Relaxed crystal structures

KNaS (Pnma), relaxed in r2SCAN+rVV10:
{"group": "Pnma", "cell": {"a": 7.732, "b": 4.615, "c": 8.231}, "sites": [["K", "4c", 0.0107, 0.25, 0.6857], ["Na", "4c", 0.1469, 0.25, 0.0767], ["S", "4c", 0.2819, 0.25, 0.3966]]}

KNaS (P-43m), relaxed in r2SCAN+rVV10:
{"group": "P-43m", "cell": {"a": 6.933}, "sites": [["K", "1a", 0, 0, 0], ["K", "3d", 0.5, 0, 0], ["Na", "1b", 0.5, 0.5, 0.5], ["Na", "3c", 0, 0.5, 0.5], ["S", "4e", 0.2662, 0.2662, 0.2662]]}

K3AgS2 (Ibam), relaxed in r2SCAN+rVV10:
{"group": "Ibam", "cell": {"a": 6.965, "b": 13.353, "c": 7.978}, "sites": [["K", "4b", 0.5, 0, 0.25], ["K", "8g", 0, 0.2352, 0.25], ["Ag", "4c", 0, 0, 0], ["S", "8j", 0.2505, 0.1226, 0]]}

RbK5S3 (I-4m2), relaxed in r2SCAN+rVV10:
{"group": "I-4m2", "cell": {"a": 5.247, "c": 22.261}, "sites": [["Rb", "2a", 0, 0, 0], ["K", "2b", 0, 0, 0.5], ["K", "4e", 0, 0, 0.1681], ["K", "4e", 0, 0, 0.3322], ["S", "4f", 0, 0.5, 0.0864], ["S", "2d", 0, 0.5, 0.75]]}

K4Na2S3 (Ama2), relaxed in r2SCAN+rVV10:
{"group": "Ama2", "cell": {"a": 9.257, "b": 13.484, "c": 7.577}, "sites": [["K", "4a", 0, 0, 0.59], ["K", "8c", 1.0027, 0.2896, 0.7258], ["K", "4b", 0.25, 0.13, 0.8923], ["Na", "4b", 0.25, 1.0023, 0.2772], ["Na", "4b", 0.25, 0.8721, 0.8891], ["S", "4a", 0, 0, 0.0315], ["S", "4b", 0.25, 0.3463, 0.022], ["S", "4b", 0.25, 0.6726, 0.9962]]}

Rb2K4S3 (Amm2), relaxed in r2SCAN+rVV10:
{"group": "Amm2", "cell": {"a": 4.82, "b": 14.068, "c": 8.203}, "sites": [["K", "2a", 0, 0, 0.605], ["Rb", "4d", 0, 0.2896, 0.7333], ["K", "2b", 0.5, 0, 0.2765], ["K", "4e", 0.5, 0.1283, 0.8944], ["S", "2a", 0, 0, 1.0165], ["S", "4e", 0.5, 0.3363, 0.0243]]}

RbK5S3 (Imm2), relaxed in r2SCAN+rVV10:
{"group": "Imm2", "cell": {"a": 5.243, "b": 15.747, "c": 7.416}, "sites": [["Rb", "2a", 0, 0, 0], ["K", "2a", 0, 0, 0.5029], ["K", "4d", 0, 0.3327, -0.0026], ["K", "4d", 0, 0.3336, 0.4965], ["S", "2b", 0, 0.5, 0.7591], ["S", "4d", 0, 0.17, 0.7437]]}

K5TlS3 (Imm2), relaxed in r2SCAN+rVV10:
{"group": "Imm2", "cell": {"a": 5.19, "b": 15.58, "c": 7.331}, "sites": [["Tl", "2a", 0, 0, 0.986], ["K", "2a", 0, 0, 0.4887], ["K", "4d", 0, 0.3319, -0.0146], ["K", "4d", 0, 0.3378, 0.4838], ["S", "2b", 0, 0.5, 0.7389], ["S", "4d", 0, 0.1674, 0.7338]]}
